Relaxed structures: Al3Sc(111) on TaC(110) (rock salt structure)

The metal film is strained to fit the substrate, and the learned potential PET-MAD placed it. DFT then relaxed the substrate's upper half and the film's two nearest planes, with the rest of the film rigid.

The substrate's slab alone (60 C and 60 Ta atoms), relaxed in r2SCAN+rVV10:
120
Lattice="3.1496 4.4543 0 -22.0475 13.3628 0 0 0 28.375" pbc="T T F"
C -3.149 2.229 5.5
C 0 2.229 5.5
C -9.448 6.683 5.5
C -6.299 6.683 5.5
C -3.149 6.683 5.5
C -15.748 11.137 5.5
C -12.598 11.137 5.5
C -9.448 11.137 5.5
C -18.897 15.591 5.5
C -15.748 15.591 5.5
Ta 0 0.002 5.688
Ta -6.299 4.457 5.688
Ta -3.149 4.457 5.688
Ta 0 4.457 5.688
Ta -12.598 8.911 5.688
Ta -9.448 8.911 5.688
Ta -6.299 8.911 5.688
Ta -18.897 13.365 5.688
Ta -15.748 13.365 5.688
Ta -12.598 13.365 5.688
Ta -1.574 2.229 6.974
Ta 1.575 2.229 6.974
Ta -11.023 6.683 6.974
Ta -7.873 6.683 6.974
Ta -4.724 6.683 6.974
Ta -1.574 6.683 6.974
Ta -17.322 11.138 6.974
Ta -14.173 11.138 6.974
Ta -11.023 11.138 6.974
Ta -17.322 15.592 6.974
C -4.724 4.456 7.067
C -1.574 4.456 7.067
C 1.575 4.456 7.067
C -14.173 8.91 7.067
C -11.023 8.91 7.067
C -7.874 8.91 7.067
C -4.724 8.91 7.067
C -20.472 13.365 7.067
C -17.323 13.364 7.067
C -14.173 13.364 7.067
Ta 0 0 8.652
C -3.15 2.227 8.651
C 0 2.227 8.651
Ta -6.299 4.454 8.652
Ta -3.15 4.454 8.652
Ta 0 4.454 8.652
C -9.449 6.681 8.651
C -6.299 6.681 8.651
C -3.15 6.681 8.651
Ta -12.599 8.909 8.652
Ta -9.449 8.909 8.652
Ta -6.299 8.909 8.652
C -15.748 11.136 8.651
C -12.599 11.136 8.651
C -9.449 11.136 8.651
Ta -18.898 13.363 8.652
Ta -15.748 13.363 8.652
Ta -12.599 13.363 8.652
C -18.898 15.59 8.651
C -15.748 15.59 8.651
C -4.724 4.454 10.231
C -1.575 4.454 10.231
C 1.575 4.454 10.231
C -14.173 8.908 10.231
C -11.024 8.908 10.231
C -7.874 8.908 10.231
C -4.724 8.908 10.231
C -20.473 13.362 10.231
C -17.323 13.362 10.231
C -14.173 13.362 10.231
Ta -1.575 2.226 10.255
Ta 1.575 2.226 10.255
Ta -7.874 6.681 10.255
Ta -4.725 6.681 10.255
Ta -1.575 6.681 10.255
Ta -17.323 11.135 10.255
Ta -14.174 11.135 10.255
Ta -11.024 11.135 10.255
Ta -7.874 11.135 10.255
Ta -17.323 15.589 10.255
C -3.15 2.227 11.825
C 0 2.227 11.825
C -9.449 6.682 11.825
C -6.299 6.682 11.825
C -3.15 6.682 11.825
C -15.748 11.136 11.825
C -12.599 11.136 11.825
C -9.449 11.136 11.825
C -18.898 15.59 11.825
C -15.748 15.59 11.825
Ta 0 0 11.917
Ta -6.299 4.455 11.917
Ta -3.15 4.455 11.917
Ta 0 4.455 11.917
Ta -12.599 8.909 11.917
Ta -9.449 8.909 11.917
Ta -6.299 8.909 11.917
Ta -18.898 13.363 11.917
Ta -15.748 13.363 11.917
Ta -12.599 13.363 11.917
Ta -1.575 2.228 13.204
Ta 1.575 2.227 13.204
Ta -11.024 6.682 13.204
Ta -7.874 6.682 13.204
Ta -4.725 6.682 13.204
Ta -1.575 6.682 13.204
Ta -17.323 11.136 13.204
Ta -14.174 11.136 13.204
Ta -11.024 11.136 13.204
Ta -17.323 15.59 13.204
C -4.725 4.454 13.391
C -1.575 4.454 13.391
C 1.575 4.454 13.391
C -14.174 8.909 13.391
C -11.024 8.909 13.391
C -7.874 8.909 13.391
C -4.725 8.909 13.391
C -20.473 13.363 13.391
C -17.323 13.363 13.391
C -14.174 13.363 13.391

The strained film alone (60 Al and 20 Sc atoms), relaxed in r2SCAN+rVV10:
80
Lattice="3.1496 4.4543 0 -22.0475 13.3628 0 0 0 28.375" pbc="T T F"
Al 0.162 4.044 15.317
Al -5.507 4.935 15.316
Al -8.027 10.28 15.316
Al -13.696 11.171 15.317
Al -19.366 12.062 15.317
Al -1.449 1.855 15.357
Al -2.633 4.418 15.413
Al -8.302 5.308 15.413
Al -3.969 7.2 15.357
Al -9.638 8.091 15.357
Al -10.822 10.654 15.413
Al -16.491 11.544 15.413
Al -12.158 13.436 15.357
Al -17.827 14.327 15.357
Al -19.011 16.89 15.413
Sc -1.131 6.704 15.503
Sc -6.8 7.594 15.503
Sc -12.47 8.485 15.503
Sc -14.989 13.83 15.503
Sc -20.659 14.721 15.503
Al 0.044 2.431 17.802
Al -2.742 2.835 17.814
Al -1.165 5.031 17.807
Al -6.834 5.922 17.807
Al -2.476 7.776 17.802
Al -5.262 8.18 17.814
Al -8.145 8.667 17.802
Al -10.931 9.071 17.814
Al -13.814 9.558 17.802
Al -9.354 11.267 17.807
Al -15.023 12.158 17.807
Al -20.693 13.048 17.807
Al -13.451 14.416 17.814
Al -16.334 14.903 17.802
Al -19.12 15.307 17.814
Sc 1.669 4.621 17.861
Sc -4 5.512 17.861
Sc -9.669 6.403 17.861
Sc -12.189 11.748 17.861
Sc -17.859 12.639 17.861
Al -0.003 0.758 20.218
Al 1.572 2.985 20.218
Sc -1.263 3.431 20.218
Al -4.098 3.876 20.218
Sc -6.932 4.322 20.218
Al 0.312 5.658 20.218
Al -2.523 6.103 20.218
Al -5.358 6.549 20.218
Al -8.192 6.994 20.218
Al -11.027 7.44 20.218
Al -6.617 9.221 20.218
Sc -9.452 9.667 20.218
Al -12.287 10.112 20.218
Sc -15.121 10.558 20.218
Al -17.956 11.003 20.218
Al -10.712 12.339 20.218
Al -13.547 12.785 20.218
Al -16.381 13.23 20.218
Al -19.216 13.676 20.218
Sc -17.641 15.903 20.218
Al -1.368 1.798 22.573
Al 0.207 4.025 22.573
Al -2.628 4.47 22.573
Al -5.463 4.916 22.573
Al -8.297 5.361 22.573
Sc -1.053 6.697 22.573
Al -3.888 7.143 22.573
Sc -6.722 7.588 22.573
Al -9.557 8.034 22.573
Sc -12.392 8.479 22.573
Al -7.982 10.261 22.573
Al -10.817 10.706 22.573
Al -13.652 11.152 22.573
Al -16.486 11.597 22.573
Al -19.321 12.042 22.573
Al -12.077 13.379 22.573
Sc -14.911 13.824 22.573
Al -17.746 14.27 22.573
Sc -20.581 14.715 22.573
Al -19.006 16.942 22.573
